Relaxed structures: amorphous Si54Al30B16 oxynitride with 44% N

A learned potential made each cell by melting and quenching, and DFT then relaxed it at 0 K.

A cell of the glass, with its volume free (Al12B7N27O34Si23), relaxed in r2SCAN+rVV10:
103
Lattice="10.8585 0 0 0 10.8585 0 0 0 10.8585" pbc="T T T"
Si 3.166 2.865 0.117
N 9.879 4.629 0.12
Si 6.274 5.457 0.119
Si 1.527 0.464 0.245
O 4.607 2.199 0.239
O 8.973 2.127 0.427
N 7.009 3.955 0.365
Si 9.442 0.621 0.69
N 1.407 8.303 0.69
Si 8.564 3.644 0.781
O 6.903 6.808 0.754
B 7.275 8.12 0.85
O 8.61 8.354 0.907
N 4.883 5.102 1.033
O 0.139 0.449 1.111
O 6.301 9.075 1.137
Al 5.605 3.204 1.223
N 2.711 10.526 1.198
B 2.021 9.268 1.468
O 2.932 3.411 1.63
B 3.866 5.694 1.581
Si 10.365 4.815 1.826
O 8.618 0.183 2.01
O 10.621 6.468 1.966
Al 1.461 7.188 2.116
N 2.73 5.925 2.268
Al 9.35 7.691 2.293
N 8.89 4.205 2.385
B 6.182 9.506 2.421
O 5.918 2.6 2.792
Si 2.352 4.3 2.805
Si 3.322 10.425 2.819
N 2.11 9.01 2.944
N 0.679 4.131 2.985
N 4.956 9.928 3.055
O 10.103 9.14 3.175
N 7.396 9.222 3.352
Si 8.738 10.328 3.464
O 8.339 6.908 3.611
O 2.753 0.679 3.839
Al 8.212 4.976 3.868
Si 0.726 8.927 3.923
B 7.319 7.895 3.999
O 0.646 7.316 4.123
O 3.186 3.949 4.157
Si 5.903 3.055 4.312
N 6.582 4.584 4.572
Al 5.182 9.055 4.642
Si 0.292 3.772 4.719
N 9.154 0.19 4.839
N 6.244 7.611 4.821
O 9.759 4.816 4.861
Al 1.772 0.893 5.222
N 0.379 2.116 5.226
Al 10.835 6.207 5.318
O 1.048 9.758 5.286
N 5.292 2.003 5.388
O 3.684 9.295 5.392
Si 2.962 4.708 5.633
Al 5.886 5.99 5.59
N 1.256 4.928 5.654
N 4.007 6.039 5.755
Si 9.822 1.251 5.899
O 8.794 2.459 6.336
Si 2.369 9.242 6.291
B 3.67 7.075 6.655
O 10.347 7.133 6.693
Si 4.933 2.601 6.889
N 3.488 3.673 6.865
N 2.304 7.638 6.863
N 2.325 0.036 6.993
O 6.976 6.02 7.08
O 4.716 7.614 7.38
N 10.331 0.489 7.486
N 6.359 3.262 7.595
B 3.681 0.329 7.711
Si 7.968 2.624 7.726
Al 0.967 6.688 7.737
O 4.493 10.132 7.914
O 8.651 9.291 8.042
N 4.044 1.637 8.065
Si 1.039 0.616 8.165
O 1.388 2.221 8.181
Si 2.86 2.906 8.235
Si 6.891 4.726 8.211
Al 9.712 7.958 8.163
O 7.89 1.124 8.363
N 8.507 4.085 8.544
Si 9.013 10.809 8.522
O 0.27 5.351 8.622
Al 6.986 7.123 8.621
Si 4.671 8.686 8.641
O 0.475 8.028 8.824
O 8.811 6.679 9.033
O 6.181 8.54 9.185
Si 9.681 5.11 9.311
N 6.124 5.689 9.342
O 3.392 8.38 9.543
O 3.061 3.777 9.614
N 1.384 10.6 9.572
Al 1.712 8.783 9.827
O 9.275 10.703 10.129
O 1.836 1.997 10.835

A cell of the glass, with its volume free (Al13B6N27O34Si23), relaxed in r2SCAN+rVV10:
103
Lattice="10.6297 0 0 0 10.6297 0 0 0 10.6297" pbc="T T T"
O 3.752 2.347 0.12
Si 7.545 10.28 0.161
O 9.022 2.523 0.358
Si 4.093 7.227 0.362
Si 7.511 2.683 0.788
Si 8.769 5.904 0.815
N 6.671 1.151 0.936
Al 3.521 4.242 0.893
N 4.727 5.745 0.881
Al 0.449 3.718 1.195
N 7.206 6.326 1.346
Al 4.85 1.718 1.373
N 9.364 7.45 1.417
O 0.558 1.748 1.478
N 7.199 9.304 1.524
B 5.893 5.745 1.732
O 3.746 8.193 1.65
N 1.953 4.445 1.806
O 9.644 4.837 1.791
B 10.469 8.07 1.76
Si 7.702 7.806 2.079
O 4.629 3.247 2.182
O 7.496 3.362 2.246
N 0.873 8.757 2.274
Al 6.539 0.049 2.491
Si 2.523 8.307 2.635
O 4.779 0.455 2.671
B 0.303 1.655 2.888
O 5.832 5.325 3.041
Al 8.894 3.873 3.133
N 10.233 2.709 3.484
Al 2.128 5.029 3.497
O 2.382 6.944 3.524
O 2.822 9.582 3.548
Si 4.987 4.035 3.637
O 9.395 9.706 3.65
N 7.554 7.863 3.769
N 0.823 0.609 3.86
Si 0.35 9.559 3.851
O 7.205 0.147 4.047
Si 4.053 10.488 4.076
O 3.576 4.453 4.234
Si 8.002 9.428 4.433
N 5.907 3.11 4.683
O 3.32 1.155 4.788
N 0.99 5.411 4.942
B 7.112 3.426 4.98
N 4.958 9.45 4.971
N 8.442 3.863 5.094
Si 1.571 7.006 5.08
N 0.645 8.498 5.119
Si 1.752 1.143 5.197
Al 9.856 2.465 5.264
Si 7.247 7.267 5.354
N 5.787 6.645 5.923
O 8.477 6.346 5.954
N 7.502 8.901 6.034
O 8.912 1.337 6.069
Al 4.395 7.892 6.142
N 0.963 2.379 6.173
N 2.675 7.479 6.271
Si 5.961 9.814 6.293
Al 1.106 4.357 6.429
O 1.664 0.086 6.565
Si 8.585 4.856 6.62
O 6.48 0.641 6.739
Al 1.603 8.881 6.711
O 2.631 4.389 7.209
Si 7.985 0.925 7.296
N 10.046 4.48 7.426
N 7.129 4.6 7.549
Si 6.167 6.074 7.507
N 4.976 9.093 7.467
Si 1.274 1.373 7.704
O 8.806 10.252 7.834
O 4.735 5.756 8.209
O 2.706 1.822 8.266
Si 3.786 4.455 8.276
O 6.989 7.148 8.327
Al 7.966 8.568 8.3
O 7.66 2.106 8.38
O 1.026 8.732 8.362
N 4.897 3.104 8.472
Si 6.628 3.36 8.637
N 0.321 0.886 8.948
B 0.198 7.597 8.854
Al 10.134 9.856 8.953
Si 10.333 4.867 9.092
N 0.793 6.231 9.078
N 9.546 8.076 9.081
Si 5.277 9.469 9.067
Si 4.019 1.8 9.184
N 6.908 9.734 9.369
O 4.533 0.299 9.472
O 2.883 4.791 9.702
B 2.065 6.014 9.694
O 9.015 5.388 9.945
O 0.383 3.703 10.027
O 4.793 8.272 10.029
O 6.749 3.583 10.279
O 2.579 7.03 10.407
Al 10.247 1.419 10.532
O 9.197 10.535 10.603

A cell of the glass, with its volume free (Al12B7N25O33Si21), relaxed in r2SCAN+rVV10:
98
Lattice="10.4393 0 0 0 10.4393 0 0 0 10.4393" pbc="T T T"
Si 1.921 1.183 0.044
Si 7.536 3.564 0.053
O 1.073 10.024 0.11
N 5.429 0.77 0.565
Al 0.409 3.942 0.731
Si 2.369 6.902 0.665
O 9.044 4.043 0.76
O 3.917 6.363 0.944
Si 6.913 0.165 1.033
N 1.334 5.55 1.026
O 9.69 8.033 1.44
O 6.778 3.563 1.469
N 2.686 1.552 1.564
N 2.203 8.185 1.82
Al 0.648 9.121 1.772
Si 4.334 0.933 1.873
Al 8.134 4.093 2.399
Si 4.303 6.237 2.538
B 3.402 8.642 2.497
O 3.93 9.9 2.467
N 7.389 0.2 2.582
N 0.813 3.636 2.718
Si 1.502 5.287 2.723
O 5.893 6.019 2.788
Si 1.886 2.209 2.926
O 8.406 5.764 2.901
O 5.117 1.75 2.99
Al 9.654 7.273 3.077
N 3.215 5.072 3.198
O 4.147 7.72 3.201
N 10.314 9.263 3.517
N 0.523 1.39 3.558
Si 7.142 6.49 3.684
O 7.977 7.916 3.725
Al 8.445 9.68 3.682
N 0.563 6.245 3.76
N 8.512 3.089 3.87
Al 6.395 1.027 3.989
Si 10.185 2.858 4.027
N 2.914 2.469 4.295
Si 0.732 10.411 4.499
Si 3.18 4.139 4.652
O 7.614 0.009 5.038
B 7.754 3.243 5.133
O 6.853 5.899 5.144
N 2.353 10.231 5.064
O 5.076 0.574 5.212
Si 3.474 1.045 5.157
O 6.68 2.408 5.303
Si 1.075 6.227 5.41
O 2.022 4.89 5.499
O 0.034 3.331 5.557
O 4.392 4.171 5.728
O 10.238 0.317 5.776
O 1.88 7.531 5.779
N 8.082 4.173 6.227
O 6.341 8.229 6.174
B 7.488 5.467 6.29
N 10.236 5.963 6.545
Al 2.475 8.962 6.491
Al 7.238 9.639 6.521
Al 5.715 1.629 6.711
Si 9.753 4.323 6.65
O 3.745 1.559 6.754
O 8.902 8.966 6.957
B 4.131 4.323 7.069
B 6.408 7.4 7.211
Si 10.124 10.122 7.245
N 7.591 6.431 7.443
O 3.927 8.756 7.375
O 1.246 1.962 7.568
Al 9.357 7.26 7.553
O 5.123 4.956 7.748
N 1.169 9.472 7.74
O 3.104 3.773 7.8
N 6.548 0.336 7.878
Si 2.793 2.178 7.953
O 5.693 2.727 8.085
O 9.883 3.707 8.174
N 9.415 0.877 8.267
B 5.875 4.011 8.417
N 5.638 7.343 8.394
B 4.587 8.356 8.497
Si 0.011 2.233 8.603
Si 7.865 0.685 8.998
Si 6.793 6.293 9.129
N 9.927 7.919 9.164
Si 0.982 8.677 9.213
N 3.161 1.237 9.3
Al 4.79 0.289 9.366
N 6.761 4.587 9.382
O 2.121 7.58 9.639
O 4.487 9.059 9.649
O 7.762 2.112 9.83
N 0.705 2.378 10.181
N 7.873 9.937 10.265
O 7.544 6.939 10.372
Al 8.689 8.238 10.423

A cell of the glass, with its volume free (Al12B6N26O32Si22), relaxed in r2SCAN+rVV10:
98
Lattice="10.4396 0 0 0 10.4396 0 0 0 10.4396" pbc="T T T"
B 6.785 3.04 0.01
Si 9.64 0.418 0.186
N 2.835 0.205 0.372
N 3.186 2.893 0.819
Si 1.81 9.443 0.799
Si 4.784 3.359 0.909
O 5.863 6.271 0.901
O 5.305 9.699 0.903
O 8.274 0.588 1.033
Si 9.73 5.098 1.021
Al 4.022 6.05 0.95
N 6.163 2.437 1.172
O 8.124 4.992 1.331
N 0.36 10.21 1.287
N 10.149 6.739 1.415
Si 1.391 7.066 1.4
Si 2.979 1.384 1.569
Al 1.865 3.954 1.641
N 2.366 5.737 1.63
O 0.17 4.073 1.927
O 7.833 7.472 1.94
Si 7.385 1.528 1.975
O 4.6 4.582 2.039
Si 7.082 6.045 1.999
B 9.184 7.589 2.067
N 1.783 8.487 2.525
Si 5.233 10.079 2.482
O 1.817 2.022 2.646
O 8.378 2.584 2.629
O 4.023 0.763 2.666
Si 0.372 9.574 2.838
N 6.627 0.485 3.125
N 9.583 8.503 3.119
O 4.967 8.8 3.485
N 6.565 5.563 3.571
Al 4.77 5.171 3.771
N 0.574 0.127 4.218
Si 1.391 1.623 4.19
Al 9.027 2.586 4.157
O 9.04 6.175 4.243
Al 2.166 7.987 4.42
B 7.103 0.412 4.459
N 3.647 6.623 4.462
O 0.293 2.753 4.643
Si 9.541 7.668 4.601
Si 7.758 5.317 4.787
O 8.37 1.021 4.853
O 4.635 3.838 4.947
Si 4.555 8.1 4.922
O 2.639 1.855 5.183
N 8.512 3.865 5.294
N 0.647 7.527 5.378
O 6.456 10.2 5.465
Al 9.641 10.282 5.504
N 8.633 8.689 5.552
N 3.235 8.775 5.779
O 1.682 4.795 6.044
N 5.8 7.772 6.044
Al 0.09 4.058 6.094
B 4.616 4.119 6.249
Al 2.959 5.972 6.206
Si 7.104 8.895 6.238
N 7.23 5.876 6.315
B 5.868 6.368 6.424
Si 3.116 1.666 6.705
O 4.025 0.374 6.84
N 4.758 5.465 6.771
Al 8.117 3.048 6.904
Si 0.457 7.05 7.015
B 3.591 9.485 7.035
O 9.828 5.738 7.08
O 4.161 3.001 7.188
N 10.031 0.064 7.259
O 6.592 2.366 7.351
N 9.946 2.824 7.372
O 1.89 1.624 7.72
Si 8.179 5.764 7.711
O 2.024 6.872 7.668
O 7.552 9.214 7.782
Si 0.271 1.434 8.018
O 10.02 7.936 8.019
O 8.122 4.25 8.204
Si 9.169 9.326 8.154
Si 5.407 2.558 8.407
N 3.649 9.02 8.42
O 7.306 6.531 8.843
Si 2.957 7.565 9.039
O 4.952 1.267 9.19
Al 9.443 3.289 9.23
Al 5.817 5.874 9.507
N 4.06 6.421 9.601
N 10.313 1.629 9.658
N 5.635 3.834 9.719
O 9.244 9.569 9.725
Al 4.367 10.184 9.85
O 10.1 4.743 9.937
O 7.993 2.769 10.082
N 1.895 7.966 10.392

A cell of the glass, with its volume free (Al12B7N25O33Si21), relaxed in r2SCAN+rVV10:
98
Lattice="10.7383 0 0 0 10.7383 0 0 0 10.7383" pbc="T T T"
N 9.964 0.764 0.302
N 2.038 8.939 0.348
Si 5.217 8.444 0.396
Si 2.881 10.419 0.536
Al 6.557 1.784 0.678
O 4.418 9.868 0.684
B 2.58 4.676 0.779
O 5.661 4.32 0.9
O 1.808 5.788 0.941
N 7.423 0.134 1.076
N 7.964 2.783 1.311
B 1.172 8.561 1.346
B 4.633 3.513 1.438
Si 7.265 4.393 1.418
N 5.015 2.136 1.499
O 9.949 5.448 1.458
Si 8.925 1.288 1.557
N 6.201 8.064 1.666
N 3.336 4.058 1.816
N 2.655 0.64 1.872
Al 0.57 6.373 2.049
N 0.408 8.125 2.282
Al 6.788 9.668 2.329
Si 4.216 1.041 2.456
Al 5.878 6.693 2.824
N 7.123 5.313 2.876
O 5.318 10.57 2.976
N 9.553 1.182 3.148
O 1.113 2.846 3.444
Al 2.339 4.188 3.365
Al 1.983 1.263 3.473
O 0.974 5.524 3.569
N 4.181 6.599 3.554
O 7.835 9.577 3.703
N 3.77 1.353 4.107
Al 10.129 2.713 4.149
O 1.11 10.71 4.313
Si 10.163 0.299 4.548
O 9.504 4.429 4.492
O 5.953 8.061 4.506
Al 7.639 4.861 4.575
Si 4.658 10.724 4.577
Si 4.303 7.866 4.741
Si 10.671 5.579 4.845
B 3.75 5.871 4.756
N 3.208 4.599 4.924
N 3.652 9.401 4.917
O 7.197 3.207 4.98
Si 7.012 9.248 5.029
O 9.879 6.955 5.064
O 9.931 9.615 5.307
O 6.064 10.531 5.405
N 10.145 1.605 5.624
Al 1.996 9.745 5.597
O 3.798 6.771 5.855
O 1.931 2.718 5.978
O 7.07 5.85 5.983
Si 9.539 8.239 6.04
B 6.87 2.674 6.102
O 0.771 5.128 6.133
Si 2.195 4.255 6.231
N 7.857 8.434 6.249
O 1.419 8.333 6.409
Al 0.793 1.737 6.774
O 1.951 0.197 6.916
Si 6.952 7.147 6.944
N 6.569 2.19 7.249
O 5.57 7.971 7.312
N 9.995 7.911 7.664
O 5.135 10.668 7.836
O 2.429 4.412 7.856
Si 0.922 8.194 7.939
Si 5.553 1.451 8.288
Si 5.105 9.141 8.359
Si 1.703 0.318 8.601
N 1.156 1.903 8.565
N 7.625 6.891 8.572
O 4.321 2.34 8.778
O 3.559 8.857 8.752
O 0.848 9.661 8.759
Al 2.682 2.889 8.925
N 1.703 7.066 8.966
Si 8.976 8.04 9.016
Al 1.45 5.282 9.163
O 10.523 4.938 9.547
N 8.718 9.729 9.523
B 7.502 5.984 9.574
O 6.522 1.067 9.689
O 2.792 0.395 9.819
N 6.111 9.05 9.761
Si 2.812 7.917 9.893
O 2.499 4.167 10.207
Si 7.201 10.287 10.17
B 9.622 10.573 10.209
O 9.6 7.286 10.303
N 7.867 5.249 10.626
O 4.145 7.29 10.641
Si 9.617 5.656 10.655

A cell of the glass, with its volume free (Al12B6N26O32Si22), relaxed in r2SCAN+rVV10:
98
Lattice="10.4248 0 0 0 10.4248 0 0 0 10.4248" pbc="T T T"
N 5.453 0.851 0.069
O 2.639 4.351 0.138
Al 7.94 4.176 0.368
B 5.957 2.105 0.542
N 4.242 6.168 0.466
O 8.158 6.045 0.745
N 6.453 3.254 0.826
Si 0.242 9.392 0.811
B 3.585 4.97 0.867
N 0.346 0.666 0.98
O 9.352 3.188 0.981
N 9.302 8.303 1.123
O 6.689 8.919 1.177
Si 5.454 9.973 1.265
N 4.154 8.788 1.518
Si 4.35 7.107 1.855
N 1.355 8.699 1.937
N 2.901 0.808 2.128
Si 8.045 8.908 2.07
Si 1.26 1.382 2.223
O 3.62 4.496 2.17
Si 2.771 9.51 2.225
O 1.217 2.966 2.372
Al 10.194 3.916 2.392
Al 8.822 6.343 2.439
N 0.096 5.747 2.725
O 8.251 10.393 2.671
N 5.562 0.3 2.803
O 5.536 6.561 2.8
O 2.938 6.62 2.881
O 7.789 5.015 2.966
Al 1.155 7.194 3
B 3.007 5.19 3.142
O 7.992 7.741 3.267
Si 4.053 0.753 3.439
Si 6.376 5.391 3.586
Si 7.044 0.366 3.732
O 0.729 0.794 3.702
N 5.506 4.007 3.976
O 3.183 9.703 3.958
B 5.87 2.638 4.128
N 7.154 2.015 4.202
O 9.698 3.505 4.171
N 2.647 4.546 4.373
N 4.472 1.978 4.483
O 1.103 7.99 4.699
Si 4.012 3.598 4.757
O 7.076 9.635 4.817
B 0.19 0.783 4.913
Al 0.772 4.208 5.009
Si 8.532 2.65 5.081
O 6.59 6.092 5.072
Al 7.488 7.948 5.147
Al 2.158 9.278 5.442
N 9.436 1.261 5.541
O 9.067 7.42 5.735
O 0.874 0.029 5.97
N 0.918 5.682 6.038
N 4.176 6.648 6.014
Si 0.206 7.173 5.965
O 1.145 2.911 6.133
O 8.019 3.513 6.313
Al 2.756 5.535 6.337
Si 5.459 5.539 6.324
N 4.33 4.055 6.39
O 3.503 9.186 6.502
O 6.288 8.125 6.565
Si 4.623 8.099 6.754
Si 9.974 0.599 7.058
O 0.823 8.031 7.249
O 9.014 9.835 7.513
Si 4.317 2.747 7.648
O 4.287 1.058 7.717
N 6.359 5.549 7.713
Si 1.063 2.81 7.756
Al 7.299 3.959 7.889
O 3.023 5.633 8.236
Al 6.603 7.273 8.162
O 6.58 10.289 8.229
N 0.046 1.579 8.329
N 5.914 2.728 8.33
N 2.733 2.975 8.271
O 4.852 7.859 8.431
N 0.64 4.255 8.643
Si 5.621 1.059 8.7
Si 8.018 9.785 8.817
Si 0.79 7.754 8.873
Si 2.262 4.403 9.018
B 9.872 5.004 8.981
N 8.598 4.349 9.091
N 7.804 8.118 9.188
N 10.113 6.479 9.331
Al 3.691 6.903 9.32
O 2.243 7.738 9.511
O 0.233 9.107 9.61
O 8.447 0.456 9.926
Al 9.732 1.65 10.194
Si 8.828 7.236 10.2
